Relaxed surfaces of SrUO4 (Pbcm)

Miller indices refer to the conventional cell with roughly a = 5.5 Å, b = 8.0 Å, c = 8.2 Å. A slab's termination, or an adsorbate's site, needn't be the most stable one. Unless it was free, the lattice is the bulk crystal's, which may come from another functional.

A (102) slab (64 O, 16 Sr and 16 U atoms), relaxed in r2SCAN:
96
Lattice="7.9802 0 0 0 13.7104 0 0 0 28.268" pbc="T T F"
O 0.783 5.94 7.819
O 3.207 12.795 7.819
O 0.129 3.039 8.267
O 3.861 9.895 8.267
O 5.843 5.658 8.716
O 6.127 12.513 8.716
O 3.455 6.762 8.869
O 0.535 13.617 8.869
O 4.511 3.085 9.027
O 7.459 9.94 9.027
U 0.022 4.862 9.12
U 3.968 11.717 9.12
Sr 2.322 1.627 9.227
U 4.001 4.966 9.174
Sr 1.668 8.482 9.227
U 7.97 11.821 9.174
Sr 6.552 1.55 9.406
Sr 5.418 8.406 9.406
O 2.159 4.237 9.828
O 1.831 11.092 9.828
O 0.274 6.694 10.414
O 3.716 13.549 10.414
O 7.221 3.909 10.618
O 4.749 10.764 10.618
O 0.687 1.461 11.097
O 3.303 8.316 11.097
O 4.304 5.445 11.299
O 7.667 12.301 11.299
O 6.019 1.205 11.922
O 3.416 2.2 11.923
O 5.951 8.06 11.922
O 0.574 9.055 11.923
U 3.988 0.443 12.437
Sr 1.571 3.932 12.407
U 0.002 7.298 12.437
Sr 2.419 10.787 12.407
U 7.967 0.399 12.519
U 4.003 7.254 12.519
Sr 5.618 3.799 12.631
Sr 6.352 10.655 12.631
O 7.39 5.554 12.923
O 4.58 12.409 12.923
O 2.018 6.524 13.048
O 1.972 13.379 13.048
O 0.264 2.199 13.759
O 3.726 9.054 13.759
O 4.683 6.281 14.004
O 7.287 13.136 14.004
O 3.297 3.814 14.264
O 0.693 10.669 14.264
O 4.254 1.04 14.509
O 7.717 7.895 14.509
O 5.962 3.571 15.22
O 6.008 10.426 15.22
O 0.59 4.54 15.345
O 3.4 11.396 15.345
Sr 2.362 6.295 15.637
Sr 1.628 13.15 15.637
U 3.977 2.84 15.749
U 0.013 9.695 15.749
U 7.978 2.796 15.831
U 3.993 9.652 15.831
Sr 6.41 6.163 15.861
Sr 5.561 13.018 15.861
O 7.406 1.039 16.345
O 2.029 2.035 16.346
O 4.565 7.895 16.345
O 1.961 8.89 16.346
O 3.677 4.649 16.969
O 0.314 11.505 16.969
O 4.677 1.779 17.171
O 7.293 8.634 17.171
O 0.759 6.186 17.65
O 3.231 13.041 17.65
O 7.706 3.401 17.854
O 4.265 10.256 17.854
O 5.821 5.857 18.44
O 6.149 12.713 18.44
Sr 2.562 1.689 18.862
Sr 1.428 8.544 18.862
Sr 6.312 1.613 19.041
Sr 5.658 8.468 19.041
U 3.98 5.129 19.094
U 7.959 5.233 19.148
U 0.011 11.984 19.094
U 4.012 12.088 19.148
O 0.521 0.155 19.241
O 3.469 7.01 19.241
O 4.525 3.332 19.399
O 7.445 10.188 19.399
O 2.137 4.437 19.552
O 1.853 11.292 19.552
O 4.119 0.2 20.001
O 7.852 7.055 20.001
O 7.197 4.155 20.449
O 4.773 11.01 20.449

A (120) slab (64 O, 16 Sr and 16 U atoms), relaxed in r2SCAN with the first 40 atoms held:
96
Lattice="8.1484 0 0 0 13.6111 0 0 0 28.1059" pbc="T T F"
O 6.111 6.135 11.776
Sr 2.037 10.131 12.033
O 4.725 11.677 11.987
O 7.498 11.677 11.987
Sr 2.037 3.531 12.182
O 2.037 12.628 12.208
U 0 6.593 12.437
U 4.074 6.593 12.437
U 0 13.398 12.437
U 4.074 13.398 12.437
O 6.111 0.558 12.665
Sr 6.111 9.655 12.691
Sr 6.111 3.055 12.84
O 0.651 1.509 12.887
O 3.423 1.509 12.887
O 2.037 7.051 13.097
O 0 4.655 13.497
O 4.074 4.655 13.497
O 4.725 7.558 13.931
O 7.498 7.558 13.931
O 0.651 10.094 14.175
O 3.423 10.094 14.175
O 0 12.997 14.609
O 4.074 12.997 14.609
O 6.111 10.601 15.009
O 4.725 2.532 15.219
O 7.498 2.532 15.219
Sr 2.037 0.986 15.266
O 2.037 3.483 15.441
Sr 2.037 7.997 15.414
U 0 4.254 15.669
U 4.074 4.254 15.669
U 0 11.059 15.669
U 4.074 11.059 15.669
Sr 6.111 0.51 15.924
O 6.111 5.024 15.898
O 0.651 5.975 16.119
O 3.423 5.975 16.119
Sr 6.111 7.521 16.073
O 2.037 11.517 16.33
O 0.627 0.987 7.85
O 3.447 0.987 7.85
O 4.172 4.014 8.274
O 8.051 4.014 8.274
O 4.65 7.244 8.733
O 7.573 7.244 8.733
O 6.111 1.338 8.85
Sr 2.037 5.138 8.796
O 2.037 8.299 8.94
Sr 2.037 12.919 9.07
U 4.114 2.154 9.171
U 8.108 2.154 9.171
U 4.088 8.932 9.164
U 8.135 8.932 9.164
O 6.111 9.746 9.178
Sr 6.111 5.072 9.427
O 0.581 10.7 9.352
O 3.493 10.7 9.352
Sr 6.111 12.547 9.675
O 2.037 2.769 9.793
O 0.058 0.129 10.326
O 4.016 0.129 10.326
O 4.73 3.095 10.745
O 7.493 3.095 10.745
O 0.673 5.682 10.955
O 3.401 5.682 10.955
O 4.088 8.609 11.285
O 8.135 8.609 11.285
O 0.013 9.043 16.821
O 4.061 9.043 16.821
O 4.748 11.97 17.151
O 7.475 11.97 17.151
O 0.656 0.946 17.361
O 3.418 0.946 17.361
O 4.132 3.912 17.78
O 8.091 3.912 17.78
O 6.111 1.272 18.313
Sr 2.037 5.105 18.431
Sr 2.037 12.58 18.679
O 4.655 6.952 18.754
O 7.567 6.952 18.754
U 0.04 1.887 18.935
U 4.034 1.887 18.935
O 2.037 7.906 18.928
U 0.014 8.72 18.942
U 4.06 8.72 18.942
Sr 6.111 4.733 19.036
O 6.111 9.353 19.166
O 2.037 2.703 19.256
Sr 6.111 12.514 19.31
O 0.575 10.408 19.373
O 3.499 10.408 19.373
O 0.097 0.027 19.832
O 3.977 0.027 19.832
O 4.701 3.054 20.256
O 7.521 3.054 20.256

A (010) slab (32 O, 8 Sr and 8 U atoms), relaxed in r2SCAN with the first 21 atoms held:
48
Lattice="5.5131 0 0 0 8.1484 0 0 0 30.4361" pbc="T T F"
O 4.755 2.037 12.078
U 0 0 12.345
U 0 4.074 12.345
O 0.758 6.111 12.611
O 1.658 0.651 12.989
O 1.658 3.423 12.989
Sr 2.884 6.111 13.933
O 4.565 0 14.34
O 4.565 4.074 14.34
Sr 2.884 2.037 14.746
O 1.658 4.725 15.69
O 1.658 7.498 15.69
O 0.758 2.037 16.068
U 0 0 16.335
U 0 4.074 16.335
O 4.755 6.111 16.601
O 3.855 0.651 16.979
O 3.855 3.423 16.979
Sr 2.63 6.111 17.923
O 0.948 0 18.33
O 0.948 4.074 18.33
O 1.567 4.691 7.701
O 1.567 7.531 7.701
O 0.613 2.037 8.156
U 0.01 0.015 8.397
U 0.01 4.059 8.397
O 4.856 6.111 8.656
O 3.889 0.524 9.104
O 3.889 3.55 9.104
Sr 2.672 6.111 9.877
O 0.976 0.006 10.341
O 0.976 4.068 10.341
Sr 2.628 2.037 10.718
O 3.862 4.742 11.715
O 3.862 7.481 11.715
Sr 2.635 2.037 18.675
O 3.857 4.737 19.597
O 3.857 7.485 19.597
O 4.65 2.037 20.203
U 5.512 4.09 20.347
U 5.512 8.133 20.347
O 0.782 6.111 20.568
O 1.683 0.588 21.103
O 1.683 3.487 21.103
Sr 2.978 6.111 21.583
O 4.517 4.17 22.149
O 4.517 8.053 22.149
Sr 3.286 2.037 22.265

A (121) slab (64 O, 16 Sr and 16 U atoms), relaxed in r2SCAN with the first 39 atoms held:
96
Lattice="9.8383 0 0 3.6594 12.1278 0 0 0 28.7143" pbc="T T F"
O 9.733 3.417 11.991
Sr 3.873 8.331 12.24
Sr 6.82 2.425 12.378
O 6.503 7.874 12.38
O 12.52 10.526 12.402
O 10.018 12.048 12.522
O 4.191 2.347 12.849
O 2.191 4.587 13.013
O 4.922 5.408 13.229
O 5.413 10.851 13.188
U 7.034 5.97 13.366
U 3.944 12.034 13.366
O 8.655 1.09 13.544
O 9.146 6.533 13.503
O 11.877 7.354 13.719
O 9.877 9.594 13.883
O 7.709 12.021 14.21
O 1.547 1.414 14.33
O 7.565 4.067 14.352
Sr 7.247 9.516 14.354
Sr 10.195 3.61 14.492
O 4.335 8.524 14.741
U 3.659 1.626 14.868
U 10.408 7.69 14.868
O 6.644 6.855 14.995
Sr 10.622 11.769 15.244
O 5.772 1.837 15.407
Sr 3.731 5.864 15.383
O 3.413 11.313 15.385
O 3.269 3.359 15.527
O 10.939 5.786 15.854
O 8.94 8.025 16.017
O 8.502 2.161 16.192
O 11.671 8.847 16.233
U 7.034 3.345 16.371
U 3.944 9.409 16.371
O 5.565 4.529 16.549
O 6.057 9.971 16.508
O 8.787 10.793 16.724
O 8.167 0.252 7.822
O 6.159 2.483 8.026
O 4.221 5.113 8.112
O 11.632 6.628 8.32
Sr 3.722 2.791 8.602
O 7.957 9.407 8.741
U 6.661 0.734 8.829
O 0.966 1.552 8.821
U 3.662 6.842 8.793
Sr 10.311 8.62 8.791
O 3.19 8.735 9.152
Sr 6.982 4.779 9.274
O 5.64 7.104 9.341
O 9.427 4.222 9.471
Sr 3.631 11.198 9.545
O 4.902 0.841 9.704
O 10.796 10.95 9.816
O 8.495 7.228 10.094
O 7.918 1.758 10.248
U 10.091 2.532 10.312
U 7.1 8.606 10.308
O 5.658 9.923 10.422
O 2.361 3.329 10.5
O 5.102 3.805 10.645
O 3.195 6.207 10.875
O 10.802 8.533 11.235
Sr 10.302 5.917 11.305
O 0.853 0.637 11.38
O 8.299 10.04 11.548
Sr 3.457 0.066 11.616
O 7.364 5.044 11.744
U 3.669 4.279 11.866
U 10.386 10.289 11.9
O 3.272 1.012 16.926
O 4.336 7.397 17.21
O 8.467 4.873 17.308
Sr 7.139 7.172 17.541
Sr 0.324 0.827 17.605
O 1.146 3.414 17.551
U 10.418 5.172 17.92
O 11.45 11.812 17.948
Sr 3.869 3.169 18.036
U 7.333 11.126 17.965
O 6.212 2.476 18.076
O 3.689 9.547 18.323
Sr 10.222 9.465 18.29
O 9.83 6.845 18.447
O 2.664 5.536 18.577
O 7.762 9.258 18.668
O 5.795 11.652 18.919
U 3.692 7.403 19.222
O 9.027 11.779 19.288
U 7.081 0.865 19.418
O 8.849 1.718 19.381
O 5.389 6.753 19.5
O 11.907 7.999 19.776
O 6.387 1.777 20.847

A (101) slab (48 O, 12 Sr and 12 U atoms), relaxed in r2SCAN:
72
Lattice="7.9802 0 0 0 9.8383 0 0 0 30.3121" pbc="T T F"
O 3.063 0.392 7.864
O 0.441 1.807 8.383
O 6.135 0.527 8.62
Sr 6.252 2.992 8.848
U 0.095 0.237 9.295
O 3.837 7.905 9.299
U 3.978 0.099 9.424
O 4.155 2.308 9.938
O 0.447 4.255 9.931
O 7.6 8.281 9.861
O 1.878 9.759 10.383
Sr 1.76 7.028 10.545
O 3.405 5.144 10.697
Sr 5.478 7.007 10.809
O 7.476 1.647 10.943
O 5.963 4.334 10.974
O 4.817 9.585 11.138
U 3.99 3.63 11.664
U 0.003 3.702 11.662
O 0.413 5.764 12.306
O 1.985 3.045 12.363
O 3.345 7.45 12.367
O 4.597 2.167 12.721
Sr 2.491 0.476 12.814
Sr 6.428 0.482 12.938
O 0.6 8.53 12.908
O 5.991 7.519 13.24
O 7.348 3.236 13.391
O 4.181 4.876 13.532
U 0.035 7.054 13.987
U 4.019 6.984 14.08
O 0.696 1.028 14.501
O 3.74 9.096 14.61
O 2.024 6.522 14.853
Sr 1.621 3.872 15.023
O 7.371 5.578 15.004
O 3.381 2.026 15.308
Sr 5.611 3.732 15.289
O 6.014 1.082 15.459
O 7.73 8.346 15.702
O 4.686 6.576 15.811
U 0.028 0.62 16.232
U 4.025 0.55 16.325
O 0.191 2.728 16.78
O 3.358 4.368 16.921
O 2.001 0.084 17.072
Sr 2.438 7.122 17.374
O 4.59 8.912 17.404
Sr 6.481 7.128 17.498
O 0.607 5.437 17.591
O 7.335 0.154 17.945
O 5.975 4.559 17.95
O 4.404 1.84 18.006
U 3.993 3.902 18.65
U 0 3.973 18.648
O 0.826 7.858 19.174
O 1.973 3.27 19.338
O 3.485 5.957 19.369
Sr 1.488 0.597 19.503
O 7.395 2.46 19.615
Sr 5.75 0.576 19.768
O 5.868 7.683 19.929
O 4.437 3.349 20.381
O 0.165 5.296 20.374
O 3.61 9.162 20.451
U 7.968 7.505 20.888
U 4.085 7.367 21.017
O 7.827 9.537 21.013
Sr 2.262 4.612 21.464
O 2.144 7.076 21.692
O 4.431 5.797 21.929
O 7.053 7.211 22.448

A (011) slab (64 O, 16 Sr and 16 U atoms), relaxed in r2SCAN:
96
Lattice="11.0263 0 0 0 11.4053 0 0 0 26.8228" pbc="T T F"
O 0.927 6.942 7.976
O 10.387 4.155 8.092
O 1.703 2.742 8.152
O 7.093 2.669 8.223
O 4.858 4.359 8.248
O 4.588 10.019 8.211
Sr 2.589 5.262 8.848
O 1.361 9.532 8.885
Sr 8.3 4.891 9.018
U 11.009 8.248 9.011
U 0.093 2.697 9.112
U 5.438 2.723 9.128
O 9.351 7.281 9.1
U 5.389 8.548 9.175
O 7.112 9.384 9.186
O 3.782 7.53 9.282
Sr 2.934 11.24 9.672
Sr 8.229 0.072 9.761
O 9.36 2.539 9.95
O 3.763 2.494 10.004
O 0.748 0.976 10.267
O 6.056 0.961 10.283
O 10.028 9.739 10.412
O 6.269 7.06 10.549
O 1.033 4.09 10.586
O 6.492 3.947 10.69
O 0.726 7.143 10.82
O 4.569 9.672 10.913
O 3.872 5.355 11.086
O 9.39 5.401 11.148
Sr 8.381 8.006 11.558
Sr 2.877 7.88 11.767
O 1.692 10.168 11.836
U 0.025 11.081 11.901
O 9.416 0.639 11.952
U 0.078 5.473 11.993
U 5.551 5.459 11.951
O 7.232 10.367 11.968
O 3.8 0.648 12.144
U 5.516 11.22 12.091
Sr 8.232 2.922 12.319
Sr 2.694 2.961 12.276
O 1.741 5.488 12.939
O 7.214 5.484 12.853
O 10.462 3.681 13.04
O 4.796 3.882 13.322
O 4.643 6.905 13.333
O 0.959 1.03 13.395
O 6.472 1.286 13.427
O 10.156 6.816 13.49
O 10.309 9.839 13.501
O 4.949 10.04 13.783
O 7.254 8.234 13.884
O 1.701 8.237 13.97
Sr 2.719 10.799 14.503
Sr 8.208 10.76 14.547
O 9.313 1.668 14.679
U 0.003 2.501 14.732
U 5.591 8.248 14.83
O 3.903 1.677 14.871
U 5.538 2.64 14.922
O 1.719 3.355 14.855
U 0.038 8.262 14.872
O 7.205 3.553 14.987
Sr 8.391 5.841 15.055
Sr 2.868 5.716 15.264
O 3.876 8.321 15.674
O 9.385 8.366 15.737
O 10.083 4.049 15.91
O 6.239 6.578 16.003
O 0.978 9.774 16.132
O 6.546 9.632 16.236
O 0.756 6.662 16.274
O 4.515 3.982 16.41
O 0.543 1.354 16.539
O 6.261 1.34 16.556
O 9.276 11.227 16.819
O 3.847 11.182 16.873
Sr 2.716 2.244 17.062
Sr 8.447 2.481 17.151
O 9.295 6.191 17.54
O 1.599 4.337 17.637
U 10.902 5.173 17.648
O 3.838 6.44 17.723
U 5.606 11.024 17.711
U 10.951 10.998 17.695
U 5.496 5.473 17.812
Sr 2.787 8.831 17.805
O 6.874 4.189 17.938
Sr 8.102 8.459 17.975
O 10.101 3.702 18.612
O 10.372 9.362 18.575
O 1.58 11.053 18.6
O 4.874 9.566 18.73
O 7.216 10.979 18.671
O 6.44 6.779 18.846

A (131) slab (80 O, 20 Sr and 20 U atoms), relaxed in r2SCAN with the first 50 atoms held:
120
Lattice="9.8383 0 0 0.57 15.8535 0 0 0 28.2598" pbc="T T F"
Sr 7.247 11.523 11.739
O 6.359 1.755 11.758
O 8.861 0.238 11.929
Sr 0.784 13.905 12.186
O 4.335 10.623 12.307
O 3.413 13.483 12.41
O 8.655 3.097 12.541
O 1.753 0.705 12.639
U 0.285 1.901 12.59
U 0.57 9.828 12.59
O 7.565 6.173 12.769
O 6.644 9.033 12.872
Sr 0.356 5.751 12.994
O 1.547 3.564 13.25
O 4.05 2.048 13.421
Sr 3.731 8.133 13.441
O 6.788 15.456 13.559
U 3.659 3.874 13.739
O 8.94 10.375 13.654
O 1.832 11.223 13.711
U 3.944 11.801 13.739
O 6.057 12.379 13.767
O 8.787 13.226 13.823
O 1.101 8.146 13.918
Sr 4.158 15.469 14.037
O 3.269 5.7 14.057
O 5.772 4.184 14.228
Sr 6.962 1.997 14.484
O 1.245 14.569 14.605
O 9.592 1.575 14.709
O 5.565 7.043 14.839
O 8.502 4.651 14.937
U 7.034 5.847 14.888
U 7.319 13.774 14.888
O 4.476 10.118 15.068
O 3.554 12.978 15.171
Sr 7.105 9.697 15.292
O 8.296 7.51 15.548
O 0.96 5.993 15.719
Sr 0.641 12.078 15.739
O 3.128 3.548 15.858
U 0.57 7.82 16.037
O 5.85 14.321 15.953
O 8.581 15.168 16.009
U 0.855 15.746 16.037
O 2.397 0.471 16.065
O 5.128 1.318 16.122
O 7.85 12.091 16.217
Sr 0.499 3.561 16.335
O 10.018 9.646 16.355
O 8.934 8.515 7.821
O 5.594 9.795 7.823
O 0.772 2.439 7.915
U 7.296 9.206 8.247
O 8.321 11.173 8.441
O 4.699 14.299 8.544
Sr 7.065 13.561 8.742
O 1.188 9.948 8.872
O 9.805 13.488 8.937
O 1.987 4.924 9.011
U 0.535 11.686 9.038
U 0.271 3.837 9.108
Sr 9.587 0.488 9.215
O 8.403 2.902 9.343
O 3.284 7.568 9.255
O 5.213 5.198 9.388
O 7.275 7.329 9.516
O 7.739 15.821 9.469
Sr 0.813 7.511 9.619
O 2.464 12.159 9.567
Sr 3.901 9.982 9.867
O 6.666 9.652 10.208
O 2.367 15.045 10.172
O 9.433 5.243 10.34
U 3.698 5.874 10.264
O 5.349 12.43 10.257
U 3.917 13.826 10.254
O 1.023 2.331 10.606
Sr 3.422 1.709 10.911
Sr 6.963 4.05 10.969
O 9.847 11.458 11.147
O 5.135 15.449 11.125
O 7.72 13.823 11.167
O 2.226 6.39 11.434
U 7.042 7.846 11.44
U 7.288 15.726 11.45
O 5.056 7.285 11.489
O 9.133 8.394 11.471
O 2.024 9.261 11.534
O 4.084 4.123 11.589
O 2.631 8.117 16.321
Sr 3.868 5.975 16.58
O 6.45 5.571 16.993
O 7.461 2.781 17.133
U 3.865 9.797 17.238
O 2.434 11.124 17.22
O 1.399 14.105 17.182
U 3.625 1.851 17.254
O 5.299 8.468 17.341
O 9.636 1.088 17.424
Sr 3.799 13.893 17.493
Sr 6.57 0.052 17.773
O 5.317 11.427 17.889
O 2.165 2.568 18.184
O 9.937 7.6 18.319
O 7.782 9.907 18.288
O 4.159 0.245 18.371
O 5.154 3.251 18.447
U 6.979 4.019 18.435
O 9.186 4.763 18.424
O 2.117 5.587 18.362
Sr 7.273 7.535 18.391
U 7.3 11.846 18.373
O 6.803 13.657 18.72
Sr 0.678 10.126 18.788
O 3.003 9.238 18.927
O 9.13 12.075 18.975
U 0.702 5.935 19.45
O 6.669 5.383 19.662
O 9.365 6.422 20.723

A (122) slab (80 O, 20 Sr and 20 U atoms), relaxed in r2SCAN:
120
Lattice="11.4053 0 0 5.5837 12.4131 0 0 0 27.723" pbc="T T F"
O 2.184 1.822 7.371
O 5.235 8.616 7.478
O 10.09 0.137 7.669
O 5.13 5.756 7.944
Sr 6.123 10.876 7.937
Sr 3.21 4.148 8.076
O 10.047 7.99 8.098
O 8.65 11.519 8.14
O 13.033 8.1 8.193
O 8.302 2.217 8.372
O 4.681 2.309 8.451
U 5.904 7.32 8.731
U 3.103 0.991 8.848
U 11.578 7.021 8.757
U 8.911 0.583 9.079
O 13.105 5.64 9.536
O 6.799 8.876 9.558
Sr 6.446 3.432 9.685
O 10.291 5.643 9.68
Sr 9.402 9.678 9.734
O 11.826 11.085 9.776
O 2.318 2.54 9.925
O 6.797 12.199 9.871
O 7.029 5.986 9.967
O 15.419 11.327 10.06
O 4.344 7.472 10.344
Sr 13.884 9.275 10.298
O 11.527 8.23 10.394
O 10.365 1.404 10.471
Sr 11.587 3.535 10.502
O 4.14 4.545 10.494
O 7.55 1.015 10.625
O 4.231 0.559 10.687
O 8.68 3.986 11.17
U 3.124 5.914 11.288
U 8.781 5.88 11.291
O 8.756 7.764 11.338
U 11.554 12.008 11.408
U 5.626 12.216 11.443
O 13.59 7.332 12.123
O 10.107 10.499 12.155
O 1.099 1.159 12.347
Sr 3.355 2.303 12.296
O 5.992 3.485 12.289
O 13.218 4.428 12.278
Sr 6.287 8.307 12.302
O 13.01 10.644 12.252
O 6.915 10.795 12.498
O 10.482 5.935 12.658
Sr 8.491 2.044 12.756
Sr 11.31 8.298 12.832
O 15.49 9.639 12.764
O 10.044 0.036 13.01
O 6.053 0.697 12.956
O 10.73 3.16 12.992
O 4.467 5.933 13.021
O 7.467 5.952 13.068
O 3.323 0.221 13.836
U 5.941 4.557 13.862
U 11.643 4.557 13.862
O 8.559 8.893 13.887
U 8.732 10.764 13.862
U 14.435 10.764 13.862
O 4.414 3.162 14.655
O 7.414 3.182 14.702
O 12.557 5.954 14.731
O 13.243 9.078 14.714
O 5.829 8.417 14.767
Sr 0.572 0.817 14.891
Sr 3.39 7.07 14.967
O 13.38 11.888 14.959
O 12.804 3.179 15.065
O 10.549 10.732 15.225
Sr 5.594 0.807 15.421
O 10.069 4.686 15.445
O 5.889 5.629 15.434
Sr 8.526 6.811 15.427
O 10.782 7.955 15.376
O 15.86 10.883 15.471
O 9.696 1.782 15.6
O 7.358 11.029 15.568
U 11.839 9.311 16.28
U 5.91 9.52 16.315
O 3.125 1.35 16.385
U 3.1 3.234 16.432
U 8.757 3.2 16.435
O 3.201 5.128 16.553
O 7.65 8.555 17.036
O 4.331 8.099 17.098
O 7.741 4.569 17.229
Sr 11.7 5.58 17.221
O 11.759 0.884 17.329
O 12.922 7.71 17.252
O 7.537 1.642 17.379
Sr 14.986 12.252 17.425
O 13.451 10.2 17.663
O 4.852 3.128 17.756
O 9.564 6.575 17.798
O 10.668 9.328 17.852
O 5.639 10.442 17.947
O 1.59 3.472 18.043
Sr 5.435 5.682 18.038
Sr 8.063 11.849 17.989
O 5.082 0.239 18.165
O 10.182 3.474 18.187
U 14.375 8.531 18.644
U 8.778 8.123 18.875
U 5.977 1.794 18.992
U 11.709 2.093 18.966
O 7.2 6.805 19.272
O 3.579 6.898 19.351
O 10.254 1.014 19.53
O 1.834 1.124 19.625
Sr 8.671 4.966 19.647
O 8.815 10.008 19.583
O 6.751 3.358 19.779
Sr 11.342 10.651 19.786
O 13.196 8.977 20.054
O 6.646 0.498 20.245
O 9.697 7.292 20.352
